Relaxed structures: Ca3Pt on amorphous SiO2

The learned potential PET-MAD made the oxide and the electrode by melting and quenching. DFT then relaxed the atoms toward forces of 0.1 eV/Å.

A periodic stack of oxide and electrode (Ca25O68Pt8Si34), relaxed in r2SCAN:
135
Lattice="10.5 0 0 0 10.5 0 0 0 24.8772" pbc="T T T"
O 4.165 2.384 0.137
Si 2.296 7.614 0.163
O 6.489 8.271 0.165
O 1.888 6.046 0.272
O 8.933 9.439 0.306
O 8.547 3.486 0.442
Si 5.034 8.981 0.412
Si 2.858 2.889 0.908
Si 7.862 8.469 1.003
O 6.593 1.777 1.056
O 8.667 7.071 1.31
O 1.857 8.452 1.481
Si 7.947 2.486 1.591
O 2.171 1.668 1.718
O 8.989 1.298 2.028
O 3.257 4.031 1.987
O 4.819 9.171 2.014
O 7.392 8.952 2.491
Si 8.81 6.546 2.804
O 0.057 9.611 2.917
O 7.565 3.304 2.974
O 9.823 5.251 3.046
Si 1.611 9.007 2.99
Si 9.783 0.524 3.219
Si 5.926 9.306 3.164
Si 1.988 1.403 3.308
O 7.372 6.245 3.51
O 2.448 10.336 3.496
Si 3.566 3.888 3.566
O 6.162 0.335 3.684
O 5.074 3.346 3.725
O 0.433 1.527 3.754
O 2.008 7.76 3.976
O 2.706 2.607 4.134
O 9.609 7.366 4.068
O 3.349 5.347 4.228
Si 6.564 3.355 4.258
O 5.493 8.441 4.441
O 8.749 0.237 4.463
Si 10.129 5.843 4.559
Si 7.204 0.566 4.901
Si 2.461 6.515 4.971
Si 7.418 6 5.133
O 1.033 5.665 5.248
O 7.013 2.138 5.284
O 6.601 4.613 5.325
O 8.93 5.415 5.585
O 7.132 7.32 6.002
Si 5.827 8.523 6.106
O 6.923 9.98 6.081
Ca 9.185 8.904 6.317
O 2.917 6.869 6.433
Ca 8.287 3.685 7.346
Ca 1.6 1.052 7.788
Ca 1.146 5.851 7.882
Ca 3.344 8.397 8.079
Ca 5.617 0.79 8.281
Pt 0.316 8.881 8.565
Pt 0.114 3.301 8.826
Ca 5.184 4.937 9.531
Ca 9.04 0.787 9.612
Pt 6.951 2.82 9.644
Pt 3.492 0.218 9.94
Ca 8.687 7.476 9.856
Ca 1.993 2.651 10.843
Ca 9.048 4.06 11.082
Ca 1.283 9.656 11.302
Ca 5.207 8.89 11.477
Ca 5.209 1.896 11.868
Ca 1.946 6.112 11.874
Pt 10.025 1.491 12.182
Ca 8.552 9.739 13.159
Pt 3.17 3.885 13.349
Ca 5.436 5.65 13.333
Ca 1.258 1.881 14.233
Ca 8.094 2.491 14.215
Pt 6.113 0.38 14.25
Ca 8.856 6.449 14.422
Pt 6.511 8.077 14.557
Ca 3.832 9.179 14.889
Ca 4.644 2.521 15.443
Ca 2.091 5.443 15.423
Ca 7.114 10.013 16.704
Ca 5.577 6.663 17.012
O 3.259 0.056 18.205
Si 4.393 9.315 18.519
O 7.944 0.73 18.833
O 3.219 2.622 18.936
O 4.801 4.826 18.947
O 10.003 9.492 19.004
O 5.687 10.408 18.963
O 6.009 7.103 19.123
O 5.814 2.542 19.304
Si 2.939 1.088 19.397
Si 6.516 1.139 19.611
Si 4.464 3.4 19.64
O 1.406 0.847 19.842
Si 8.678 10.106 19.773
Si 5.414 5.967 20.008
O 3.894 8.902 20.107
Si 0.428 10.144 20.214
O 7.63 9.022 20.338
O 3.893 0.874 20.73
O 9.6 0.308 20.938
O 6.503 5.157 21.003
O 4.103 6.225 21.002
O 7.1 1.295 21.142
O 4.047 3.649 21.2
O 1.034 8.993 21.17
Si 4.121 9.875 21.376
Si 6.983 8.746 21.817
O 5.627 9.661 21.983
Si 3.835 5.024 22.07
O 6.49 7.3 22.264
Si 6.486 5.712 22.547
Si 7.53 1.87 22.596
O 8.477 3.189 22.611
O 2.997 9.818 22.579
O 2.362 5.068 22.749
Si 1.466 9.276 22.711
O 8.288 8.991 22.754
O 5.052 5.197 23.17
O 6.125 2.107 23.373
O 0.251 10.164 23.37
O 8.383 0.893 23.56
O 7.699 5.374 23.573
O 1.505 8.001 23.683
Si 9.155 9.997 23.664
O 10.319 4.821 23.788
Si 8.803 4.206 23.852
Si 1.431 4.888 24.079
O 1.791 3.462 24.739
O 5.101 10.471 24.666
Si 5.503 1.544 24.751
O 3.869 7.985 24.783

A periodic stack of oxide and electrode (Ca25O68Pt8Si34), relaxed in r2SCAN:
135
Lattice="10.5 0 0 0 10.5 0 0 0 25.0473" pbc="T T T"
O 4.306 0.874 0.123
O 2.127 6.617 0.279
O 3.461 4.327 0.553
O 5.893 9.392 0.86
Si 7.318 8.659 0.985
O 8.548 9.721 0.994
O 0.287 8.364 1.214
Si 4.892 0.045 1.361
O 0.302 0.506 1.614
Si 1.282 7.137 1.587
Si 9.957 9.643 1.782
O 2.464 2.124 1.888
Si 3.284 3.552 1.986
O 0.402 5.851 2.053
O 3.635 9.819 2.078
O 5.746 0.993 2.342
O 7.272 7.759 2.348
Si 0.974 1.719 2.447
O 0.172 3.142 2.406
O 4.713 3.33 2.684
O 2.216 7.731 2.804
O 2.389 4.484 2.961
Si 0.766 4.558 2.967
O 4.775 7.657 3.141
Si 3.498 8.656 3.196
O 9.517 9.499 3.333
Si 5.449 2.108 3.478
Si 6.285 7.945 3.641
O 0.995 1.164 3.982
O 6.831 2.652 4.118
O 9.8 7.119 4.367
O 6.441 9.406 4.381
O 4.408 1.463 4.546
O 0.273 4.755 4.472
O 3.484 9.41 4.642
Si 9.702 8.686 4.694
O 8.17 4.935 4.754
O 6.615 7.142 5.039
Si 9.59 5.665 5.116
Si 7.469 3.56 5.33
O 0.59 9.317 5.339
Si 0.932 0.452 5.425
Si 3.865 0.273 5.522
O 8.572 8.879 5.837
Si 6.864 8.716 5.903
O 2.374 0.658 6.126
O 8.732 2.865 6.099
O 6.298 3.826 6.399
O 10.435 1.072 6.521
O 9.894 5.924 6.66
O 4.775 0.187 6.821
Ca 5.662 5.874 6.854
Si 8.864 1.511 7.131
Ca 1.167 7.406 7.058
Ca 5.894 1.945 7.894
Ca 9.424 4.461 8.271
Ca 8.555 9.146 8.387
Ca 4.723 9.165 8.509
Ca 1.141 1.015 8.656
Pt 8.617 1.81 9.367
Pt 1.019 8.706 9.516
Ca 2.943 5.882 9.69
Pt 6.813 10.421 10.221
Ca 6.671 4.058 10.938
Ca 10.216 6.837 11.324
Ca 9.631 10.238 11.397
Ca 9.983 3.333 11.65
Ca 6.449 7.712 11.57
Ca 2.818 9.437 11.896
Ca 3.216 2.696 12.112
Ca 6.058 0.71 12.797
Pt 8.184 5.46 13.204
Ca 3.59 6.229 13.296
Pt 5.513 4.076 13.58
Pt 0.737 8.373 13.619
Pt 5.322 8.638 14.298
Pt 3.613 0.499 14.397
Ca 0.767 0.733 14.486
Ca 8.475 8.498 14.479
Ca 0.156 5.638 14.676
Ca 7.919 3.072 14.788
Ca 3.664 3.129 15.513
Ca 6.206 6.167 15.637
Ca 2.725 8.563 15.747
Ca 5.722 0.089 16.422
O 0.841 3.721 17.658
O 3.161 2.677 18.391
O 6.708 6.15 18.631
O 5.578 1.341 18.687
Si 1.556 2.664 18.741
O 1.022 1.137 18.868
Si 0.355 4.703 18.934
O 9.235 4.783 18.911
O 0.733 8.876 18.91
Si 4.579 2.629 19.171
O 0.902 6.214 19.238
O 5.296 4.05 19.258
Si 8.184 5.929 19.396
O 9.035 7.304 19.488
Si 0.14 7.574 19.716
Si 0.86 10.285 19.762
Si 5.927 5.383 19.924
O 1.111 3.661 19.98
Si 5.501 0.744 20.257
O 4.774 9.813 20.399
O 9.965 10.294 20.632
O 4.436 1.955 20.662
O 7.381 5.297 20.709
O 2.158 10.146 20.732
O 4.801 6.014 20.885
O 6.874 0.844 21.091
O 0.276 7.963 21.318
Si 3.506 9.597 21.431
O 3.424 8.031 21.814
Si 9.844 9.205 21.875
O 0.57 2.2 22.184
Si 4.486 6.874 22.244
O 8.426 8.483 22.192
O 5.891 7.586 22.644
Si 7.004 0.979 22.726
O 3.846 10.438 22.761
O 8.481 1.572 23.084
O 10.293 10.171 23.126
Si 10.096 1.312 23.211
O 5.706 1.835 23.216
Si 7.146 8.439 23.201
O 3.004 2.305 23.428
O 3.824 5.946 23.413
O 6.782 10.011 23.365
Si 1.469 2.817 23.46
Si 4.217 1.26 23.622
O 1.618 4.42 23.751
O 0.401 2.026 24.482
Si 2.761 5.341 24.519
O 7.505 7.813 24.654

A periodic stack of oxide and electrode (Ca25O68Pt8Si34), relaxed in r2SCAN:
135
Lattice="10.5 0 0 0 10.5 0 0 0 25.078" pbc="T T T"
O 0.653 1.795 0.185
O 3.283 6.67 0.158
Si 2.697 5.186 0.374
Si 1.162 9.274 0.577
O 1.114 5.314 0.802
Si 10.439 6.447 0.832
O 0.66 7.856 1.115
O 6.09 8.191 1.421
Si 3.833 2.732 1.518
O 3.541 4.349 1.501
Si 1.073 1.425 1.713
O 1.153 10.31 1.814
O 9.29 6.312 1.996
O 2.5 2.038 2.1
O 5.086 2.225 2.412
O 6.657 0.057 2.667
O 10.427 1.975 2.702
Si 6.45 8.948 2.795
Si 8.906 6.96 3.439
O 7.807 8.187 3.373
Si 5.953 1.334 3.453
O 5.145 8.734 3.796
O 7.014 2.288 4.203
Si 10.436 2.433 4.243
O 10.34 7.287 4.165
O 9.968 3.984 4.311
O 8.15 5.878 4.438
O 2.722 10.354 4.581
O 5.118 0.636 4.661
Si 4.233 9.776 4.762
O 1.384 2.139 4.865
O 1.794 5.416 4.881
O 9.343 1.611 5.131
O 4.095 3.801 5.198
Si 9.043 4.827 5.345
Si 0.741 6.58 5.345
Si 7.859 2.188 5.598
Si 2.064 0.908 5.692
Si 3.126 4.99 5.731
Ca 6.128 7.253 5.876
O 3.9 6.415 5.97
O 8.094 3.764 6.119
O 4.171 8.907 6.128
O 10.079 5.755 6.241
O 1.587 7.67 6.168
O 3.252 1.583 6.622
O 1.077 0.213 6.728
O 7.429 1.18 6.724
Si 4.178 3.006 6.767
Si 3.146 7.709 6.916
Ca 9.368 10.276 6.998
O 2.865 4.226 7.185
Ca 6.174 0.23 8.311
Pt 7.107 7.815 8.39
Ca 2.142 0.517 8.794
Ca 6.522 4.72 8.823
Ca 9.71 6.77 8.78
Ca 2.585 4.372 9.49
Ca 4.397 7.7 9.621
Pt 8.527 9.715 9.66
Ca 9.481 2.293 10.061
Pt 8.621 4.968 10.709
Pt 5.053 5.386 11.108
Pt 1.552 1.864 11.329
Ca 7.31 7.418 11.523
Ca 0.032 9.708 11.681
Ca 7.067 0.443 11.901
Ca 3.936 3.088 12.243
Ca 3.746 10.293 12.272
Ca 0.341 4.606 12.484
Pt 9.595 1.893 12.958
Ca 7.2 3.79 13.053
Ca 3.953 6.859 13.299
Pt 5.897 9.059 13.884
Pt 5.442 1.613 14.195
Ca 1.339 1.134 14.548
Ca 8.274 0.206 14.987
Ca 7.18 6.896 15.233
Ca 9.598 3.239 15.748
Ca 4.045 3.706 15.774
Si 6.699 2.649 16.071
O 10.26 0.864 16.276
Ca 4.938 10.381 16.458
Si 10.045 0.802 17.866
O 10.351 2.419 18.304
O 8.552 0.531 18.372
Ca 7.496 9.104 18.441
O 0.502 10.191 18.644
O 5.445 10.016 18.802
Ca 7.383 2.422 18.924
O 0.443 7.477 19.007
O 0.966 4.761 19.105
Si 0.253 3.354 19.55
Si 0.323 8.969 19.691
Si 0.949 6.195 19.893
O 9.283 9.01 20.278
O 9.377 3.787 20.377
Si 5.257 9.733 20.368
O 2.41 6.604 20.471
O 1.16 2.496 20.584
O 4.107 8.627 20.687
O 6.733 8.966 20.747
O 1.46 9.019 20.851
O 6.788 2.383 20.965
O 10.424 6.02 21.152
Si 2.719 8.027 21.218
O 4.977 0.497 21.336
Si 8.189 9.004 21.491
Si 9.67 4.699 21.733
Si 5.755 1.813 21.989
Si 0.981 2.453 22.202
O 8.459 7.74 22.429
O 8.277 10.338 22.355
O 4.738 2.974 22.548
O 0.225 3.84 22.62
O 8.414 5.173 22.634
O 0.055 1.235 22.698
O 2.756 7.761 22.812
O 2.371 2.184 22.928
O 6.335 1.227 23.42
Si 8.403 6.552 23.513
Si 3.571 2.977 23.645
Si 7.586 0.313 23.749
O 2.952 4.431 24.037
O 4.965 8.315 24.096
Si 10.274 0.877 24.245
Si 3.407 7.962 24.274
O 7.097 6.815 24.439
O 9.703 6.49 24.471
O 0.153 9.819 24.507
O 8.714 1.121 24.574
O 7.24 9.48 24.59
Si 6.348 8.186 24.903
O 4.036 2.286 25.046
O 2.653 9.169 25.041

A periodic stack of oxide and electrode (Ca25O68Pt8Si34), relaxed in r2SCAN:
135
Lattice="10.5 0 0 0 10.5 0 0 0 24.8938" pbc="T T T"
Si 1.826 2.276 0.228
O 3.861 8.669 0.361
Si 7.8 4.044 0.512
O 6.486 4.983 0.58
O 8.71 8.998 0.74
O 0.468 2.786 0.964
O 9.143 4.786 1.024
Si 5.015 5.399 1.088
O 3.072 2.318 1.234
O 7.608 2.777 1.501
O 1.153 5.234 1.635
Si 10.46 4.137 1.698
O 4.991 6.837 1.822
Si 3.89 8.02 1.877
O 4.455 4.34 2.153
Si 9.213 8.613 2.215
O 2.44 7.435 2.292
O 10.293 7.398 2.288
O 5.375 1.908 2.445
Si 4.034 2.809 2.421
Si 1.131 6.551 2.595
O 10.003 9.894 2.831
Si 6.867 2.366 2.873
O 7.827 8.258 2.943
O 4.289 9.117 2.986
O 10.134 3.881 3.279
O 1.238 1.21 3.571
O 7.701 1.166 3.595
O 3.307 2.76 3.86
O 6.75 3.6 3.959
O 1.091 5.901 4.114
Si 0.307 10.473 4.08
Si 7.613 8.028 4.539
Si 4.753 9.315 4.524
Si 0.302 4.552 4.606
Si 2.095 2.07 4.659
O 5.04 0.391 4.783
O 7.888 6.454 4.819
O 6.027 8.379 4.888
O 1.185 9.419 4.935
Si 8.275 1.049 5.116
O 9.839 0.691 5.208
O 1.208 3.333 5.286
O 8.655 8.908 5.327
Si 6.949 3.481 5.577
O 8.333 2.596 5.71
O 3.629 8.984 5.67
O 2.481 1.04 5.846
O 9.776 4.896 5.811
O 7.204 0.399 6.117
Si 5.656 0.939 6.189
O 5.727 2.58 6.175
Si 2.248 9.861 6.225
Si 8.471 5.947 6.293
O 7.184 4.769 6.515
Ca 9.899 8.989 7.091
Ca 10.043 2.856 7.318
O 5.072 0.394 7.558
Ca 4.957 8.667 7.882
Pt 9.049 0.521 8.975
Ca 6.901 5.366 9.02
Ca 6.316 1.434 9.209
Pt 8.662 3.119 9.766
Ca 8.243 8.752 10.423
Pt 5.424 7.559 10.492
Ca 2.344 8.459 10.506
Ca 0.238 1.345 10.952
Ca 10.093 5.201 11.007
Ca 3.817 5.146 11.517
Ca 5.313 9.973 12.223
Ca 7.694 2.984 12.461
Ca 6.805 6.58 12.916
Pt 3.547 7.927 12.932
Pt 9.101 4.986 13.919
Ca 0.744 7.051 13.876
Ca 2.198 10.323 13.993
Ca 1.195 3.448 14.215
Pt 3.299 5.599 14.319
Ca 8.841 10.216 14.399
Ca 5.296 3.934 15.414
Ca 4.623 7.985 15.587
Pt 0.437 1.031 15.762
Ca 8.214 6.346 16.278
Ca 8.904 2.999 16.533
Ca 2.15 5.801 17.087
O 7.037 4.619 17.236
Ca 0.505 9.157 17.519
Ca 2.784 0.763 17.786
Si 4.05 3.455 17.938
Pt 3.186 8.306 17.896
O 2.663 2.832 18.822
Si 6.762 4.205 18.778
O 7.889 2.982 18.961
O 10.437 3.288 19.099
O 5.277 3.654 19.104
O 1.149 0.147 19.221
O 1.776 5.217 19.318
Si 1.474 3.68 19.568
Si 9.161 2.666 19.925
O 7.01 5.41 19.86
O 9.39 1.109 20.175
O 9.075 6.923 20.187
Si 10.494 7.777 20.172
Ca 2.886 6.807 20.366
Si 0.205 0.185 20.495
Si 7.75 6.4 20.903
O 10.063 9.237 20.88
O 1.469 3.217 21.133
O 8.839 3.322 21.35
O 6.768 7.639 21.351
O 0.858 7.126 21.568
O 0.956 0.712 21.875
O 2.647 5.104 22.349
O 8.134 5.637 22.284
Si 1.475 3.959 22.54
Si 8.908 4.265 22.636
Si 6.538 8.515 22.69
O 5.129 9.416 22.732
O 10.493 4.5 22.938
O 3.674 7.315 22.899
Si 0.778 7.634 23.114
O 7.76 9.427 23.13
Si 0.95 0.049 23.34
O 1.56 9.052 23.255
Si 2.978 6.039 23.631
O 9.764 7.816 23.607
O 2.068 3.2 23.821
Si 4.552 8.34 23.834
O 8.124 3.591 23.885
O 9.934 10.488 23.882
O 6.019 7.595 23.972
O 1.548 6.604 24.129
Si 9.028 9.184 24.084
O 1.767 0.796 24.508
O 3.951 5.437 24.74

A periodic stack of oxide and electrode (Ca25O68Pt8Si34), relaxed in r2SCAN:
135
Lattice="10.5 0 0 0 10.5 0 0 0 24.7635" pbc="T T T"
Si 0.749 0.385 0.146
O 5.785 4.257 0.291
Si 0.815 5.985 0.455
O 7.753 9.672 0.653
O 1.341 1.776 0.798
Si 0.383 3.105 0.851
O 4.821 8.111 1.145
O 0.96 4.559 1.217
O 1.004 9.687 1.22
O 0.469 7.129 1.565
Si 5.67 5.044 1.685
O 4.19 5.707 1.848
O 6.888 6.179 1.82
O 9.689 2.847 1.937
Si 1.154 8.428 2.233
Si 7.671 9.976 2.231
Si 4.13 7.265 2.341
O 6.49 0.587 2.498
O 2.669 7.957 2.632
O 9.145 0.03 2.686
O 6.197 4.317 3.082
O 7.331 8.718 3.203
O 8.836 4.94 3.338
Si 7.335 5.533 3.277
Si 9.545 3.505 3.408
O 0.494 8.942 3.654
O 4.9 7.253 3.765
Si 5.665 0.514 3.89
Si 10.21 10.366 3.89
O 0.905 1.015 3.955
O 0.561 3.635 4.019
O 4.395 1.501 4.117
O 5.131 9.523 4.19
Si 6.255 8.107 4.323
O 8.721 2.533 4.423
O 7.17 6.565 4.498
Si 1.096 2.362 4.861
O 6.734 0.818 5.08
O 9.413 0.09 5.302
O 2.546 2.726 5.498
Ca 3.303 8.804 5.504
Si 9.067 1.638 5.748
Si 3.824 1.671 5.655
O 6.493 8.349 5.949
O 0.071 2.229 6.169
O 3.239 0.353 6.327
Si 6.432 1.201 6.628
O 5.114 2.202 6.565
Ca 7.568 6.479 6.94
O 7.963 1.821 6.957
Si 5.622 8.735 7.472
O 6.079 10.472 7.59
Ca 1.353 3.548 7.766
Ca 4.428 6.468 8.842
Ca 3.6 0.522 8.963
Ca 8.599 2.931 9.519
Ca 10.209 6.352 9.718
Pt 7.295 5.654 9.798
Pt 0.975 1.952 9.941
Ca 7.151 8.519 10.274
Ca 0.692 9.817 11.035
Ca 2.542 3.842 11.213
Pt 9.341 7.848 11.905
Pt 2.885 1.057 11.95
Ca 5.194 5.994 12.285
Ca 5.605 2.156 12.368
Ca 8.466 5.306 12.693
Ca 0.132 2.159 12.954
Ca 4.059 9.258 13.228
Ca 1.102 7.066 13.402
Pt 2.034 4.358 14.009
Pt 1.315 10.188 14.077
Ca 8.842 9.472 14.174
Pt 4.812 4.211 14.377
Pt 3.612 6.7 14.652
Ca 3.116 1.854 14.954
Si 10.35 4.386 14.997
Ca 7.343 3.337 15.756
Ca 6.043 6.524 16.013
Ca 2.333 8.623 16.406
Ca 2.404 4.893 16.75
Ca 10.297 2.049 16.883
Ca 9.546 6.438 17.037
O 7.463 5.239 17.366
O 1.965 2.764 17.627
O 1.358 6.813 17.676
O 8.374 2.872 17.809
Ca 7.794 9.284 18.367
Si 8.032 4.258 18.546
Si 1.79 2.193 19.114
O 9.352 5.057 19.199
Si 1.841 6.951 19.204
O 8.834 7.57 19.2
Si 10.005 0.247 19.344
O 2.591 0.744 19.258
O 0.2 1.793 19.318
O 2.489 8.481 19.328
O 2.965 5.748 19.491
O 7.044 4.082 19.838
Si 9.52 6.442 20.105
Si 2.159 9.909 20.092
O 8.513 0.266 20.227
O 0.634 6.699 20.246
O 2.127 3.317 20.257
O 0.567 9.97 20.385
O 4.591 3.803 20.548
Si 3.143 4.532 20.603
Si 6.117 3.415 20.961
O 6.534 1.821 21.111
Si 7.879 0.988 21.538
O 2.994 9.987 21.473
O 8.992 6.247 21.634
O 2.844 5.244 22.047
O 9.021 1.988 22.135
O 6.265 4.027 22.444
O 2.113 7.837 22.594
O 7.625 10.431 22.755
Si 2.536 9.392 22.895
Si 2.875 6.474 23.095
Si 8.923 6.49 23.23
O 4.401 6.859 23.478
O 8.727 8.082 23.517
O 1.412 10.36 23.534
Si 9.165 2.164 23.732
O 6.223 8.539 23.682
Si 6.926 4.155 23.897
O 7.787 5.523 23.864
Si 7.645 9.233 23.86
O 3.757 9.385 23.946
O 10.272 6.071 24.01
O 10.299 3.251 24.104
O 7.762 2.795 24.258
Si 4.809 8.206 24.292
O 9.709 0.793 24.48
O 2.259 6.163 24.549

A periodic stack of oxide and electrode (Ca25O68Pt8Si34), relaxed in r2SCAN:
135
Lattice="10.5 0 0 0 10.5 0 0 0 23.7765" pbc="T T T"
O 0.183 8.431 0.133
O 8.974 3.811 0.381
Si 3.857 6.824 0.385
O 3.003 5.453 0.553
Si 6.605 5.668 0.558
O 5.471 10.372 0.597
O 8.068 10.361 0.659
Si 4.202 0.861 0.848
O 0.981 3.739 0.855
O 5.316 6.535 0.949
O 3.228 7.964 1.325
O 10.032 1.548 1.374
Si 10.057 3.164 1.389
Si 1.774 4.999 1.477
O 2.993 0.027 1.552
O 0.801 6.281 1.645
Si 0.224 7.785 1.611
O 4.39 2.134 1.848
Si 8.727 0.68 1.921
O 7.551 5.824 1.865
O 7.632 1.903 2.164
Si 2.74 9.125 2.296
O 9.318 7.739 2.377
O 1.143 8.806 2.55
O 9.737 3.764 2.878
O 2.236 4.397 2.919
Si 7.991 6.956 2.94
Si 4.786 2.61 3.317
O 6.014 3.719 3.276
O 6.909 8.072 3.31
O 9.065 10.475 3.294
Si 7.094 2.478 3.541
O 3.457 9.182 3.779
O 2.891 6.7 3.931
O 5.816 1.514 4.055
Si 2.163 3.621 4.321
O 8.443 6.163 4.288
O 3.543 2.733 4.362
Si 9.816 3.249 4.415
O 0.858 2.654 4.512
O 8.315 2.527 4.637
Si 3.749 7.872 4.737
Ca 10.272 9.264 4.674
Si 6.598 8.752 4.863
Si 1.943 6.338 5.231
O 0.36 6.752 5.163
O 5.25 7.651 5.175
O 9.759 4.395 5.547
O 2.15 4.75 5.514
Si 9.404 6.002 5.569
Ca 4.511 0.772 5.942
Ca 7.903 0.577 6.119
O 2.733 7.536 6.091
O 8.862 6.226 7.051
Ca 7.902 4.04 7.696
Pt 6.019 1.885 7.904
Ca 7.543 8.032 7.901
Ca 2.355 8.836 7.95
Pt 10.04 9.721 7.904
Ca 0.663 1.886 8.165
Ca 4.359 4.241 8.876
Ca 10.3 6.432 9.108
Ca 8.112 0.694 9.619
Pt 9.399 3.56 9.936
Ca 4.393 0.874 10.117
Pt 6.455 3.07 10.417
Pt 8.675 8.258 10.634
Ca 0.587 9.77 10.855
Ca 7.412 5.68 11.171
Ca 1.258 3.973 11.48
Ca 3.458 7.291 11.599
Ca 6.686 9.23 12.492
Ca 8.48 2.401 12.57
Ca 5.203 3.598 13.044
Pt 9.329 10.159 13.001
Ca 9.714 7.205 13.332
Ca 1.057 1.292 14.047
Pt 10.349 4.094 13.968
Pt 7.686 4.969 13.972
Ca 2.107 5.087 15.024
Ca 6.331 6.833 15.636
Ca 8.373 10.216 15.701
Ca 8.607 3.408 16.093
O 7.471 1.392 17.303
Ca 5.351 0.505 17.511
Si 7.412 8.674 17.919
O 6.602 7.15 18.197
O 9.526 2.476 18.274
O 1.82 2.439 18.47
Si 7.986 1.967 18.711
O 4.558 2.909 18.773
O 7.131 3.333 19.019
Si 0.35 2.506 19.204
O 1.095 6.396 19.333
Si 3.094 2.762 19.463
O 5.623 0.249 19.64
O 5.453 5.298 19.556
O 7.677 9.062 19.559
Si 5.703 3.714 19.677
Si 6.326 6.661 19.718
O 0.252 3.932 19.999
O 8.042 1.082 20.057
O 2.786 4.233 20.058
O 0.306 1.248 20.198
Si 1.4 5.042 20.247
O 3.045 7.893 20.217
Si 6.979 10.318 20.34
O 7.702 6.227 20.46
O 3.19 1.616 20.575
Si 1.603 7.318 20.614
O 5.549 7.752 20.655
O 5.48 3.281 21.24
Si 4.17 8.246 21.325
O 0.815 8.527 21.3
O 1.636 5.967 21.584
O 3.927 9.795 21.744
Si 0.215 1.105 21.806
O 7.873 3.567 21.82
Si 3.189 0.723 21.909
Si 8.395 6.44 21.893
O 8.941 7.932 22.007
O 6.89 10.041 21.982
O 9.602 5.35 22.126
O 10.292 2.582 22.33
O 9.756 10.393 22.263
O 1.643 0.603 22.355
Si 10.176 8.836 22.416
Si 6.464 3.219 22.536
Si 9.268 3.816 22.562
O 3.909 7.352 22.65
O 7.325 6.348 23.077
O 3.837 1.49 23.182
O 6.653 1.792 23.208
Si 6.805 0.211 23.457
O 6.109 4.222 23.767

A periodic stack of oxide and electrode (Ca25O68Pt8Si34), relaxed in r2SCAN:
135
Lattice="10.5 0 0 0 10.5 0 0 0 24.8216" pbc="T T T"
O 1.798 7.211 0.07
O 6.417 7.42 0.079
O 4.928 5.189 0.393
Si 2.897 8.282 0.599
Si 4.683 3.644 0.812
O 8.82 3.699 0.922
O 6.156 2.993 1.009
Si 10.185 4.598 0.999
Si 5.431 6.582 1.053
O 1.014 3.74 1.339
O 4.123 7.496 1.3
O 7.012 9.724 1.259
O 2.317 9.305 1.697
Si 7.595 3.032 1.775
O 1.988 1.405 1.913
O 8.005 1.517 2.132
O 3.641 3.546 2.061
O 9.938 5.718 2.139
Si 2.112 2.981 2.252
O 6.256 6.226 2.403
Si 7.495 0.04 2.555
Si 2.041 0.009 2.733
O 7.338 3.893 3.127
O 8.673 9.693 3.223
O 0.681 10.204 3.525
O 6.273 0.142 3.614
Si 6.916 5.376 3.615
Si 9.841 6.206 3.678
O 1.756 3.224 3.808
O 10.309 7.737 3.772
O 3.191 0.216 3.86
Si 9.974 9.288 4.067
O 8.282 6.068 4.162
O 4.302 7.434 4.345
O 0.388 5.355 4.57
O 5.767 5.233 4.782
Si 1.605 4.365 4.94
O 3.046 5.124 5.056
Si 6.264 0.111 5.239
Si 4.378 5.997 5.153
Si 3.388 0.359 5.455
O 4.91 0.917 5.72
Si 4.556 8.282 5.741
O 9.737 9.457 5.663
O 7.657 0.634 5.796
O 5.988 9.056 5.766
O 10.154 1.486 5.984
O 3.366 9.326 6.057
O 2.321 1.23 6.259
O 1.252 3.627 6.332
Si 9.116 0.296 6.602
O 4.529 6.851 6.614
Si 0.969 2.044 6.756
Ca 0.199 8.228 7.807
Ca 7.255 4.54 8.116
O 0.811 2.096 8.33
Ca 7.197 8.659 8.617
Ca 4.433 1.152 8.932
Ca 0.797 4.374 8.864
Ca 3.828 6.877 9.014
Pt 9.073 6.421 9.272
Ca 9.683 1.122 9.584
Pt 6.987 2.393 9.833
Pt 1.087 6.913 10.122
Pt 6.467 6.324 10.192
Pt 4.934 9.172 10.194
Ca 4.982 4.021 11.113
Ca 2.311 9.188 11.343
Ca 8.497 4.329 11.486
Ca 9.111 8.096 11.666
Ca 6.492 0.459 11.759
Ca 1.382 5.644 12.591
Ca 5.537 7.569 12.643
Ca 1.616 2.125 12.816
Pt 10.02 3.824 13.919
Pt 7.465 9.437 14.114
Ca 7.88 2.031 14.715
Ca 10.252 9.925 14.696
Ca 4.653 4.595 14.857
Ca 8.325 6.098 15.007
Ca 4.74 10.352 14.967
Ca 2.427 7.599 15.37
Pt 5.265 7.424 15.585
Ca 1.156 3.527 16.142
Ca 7.478 8.818 16.945
O 8.713 6.824 17.116
Si 0.289 8.934 17.78
Ca 4.91 2.39 17.86
Ca 4.359 6.385 18.005
O 0.443 2.296 18.274
O 10.173 4.846 18.309
Si 9.55 6.402 18.395
O 1.372 10.126 18.477
O 0.294 7.437 18.649
O 9.317 9.467 18.637
Si 10.154 3.467 19.142
Si 1.082 1.03 19.185
O 8.659 2.946 19.386
O 8.52 6.324 19.7
O 2.32 1.843 19.936
O 6.101 2.631 19.878
O 7.813 0.465 20.129
Si 9.219 10.13 20.106
Si 7.641 2.042 20.231
O 10.431 0.706 20.314
O 3.351 7.037 20.255
O 6.077 7.35 20.345
O 0.451 3.595 20.564
O 2.911 4.485 20.621
Si 7.361 6.393 20.794
Si 1.982 3.155 20.877
O 6.628 4.989 21.109
Si 4.677 7.535 21.153
Si 6.194 3.477 21.345
Si 2.989 5.881 21.444
O 9.193 9.13 21.358
O 4.493 9.016 21.711
O 7.512 2.597 21.779
O 4.885 3.274 22.215
O 7.967 6.972 22.176
O 4.367 6.338 22.256
O 2.301 2.741 22.409
O 1.768 5.97 22.483
Si 8.975 8.164 22.624
O 4.026 0.815 22.78
Si 3.772 2.377 22.988
O 10.407 7.617 23.087
Si 4.434 9.807 23.125
Si 0.88 6.526 23.743
O 5.899 9.781 23.767
O 8.336 8.92 23.901
O 3.373 9.124 24.119
O 0.001 5.337 24.408
O 3.879 2.806 24.517
Si 6.927 8.948 24.686
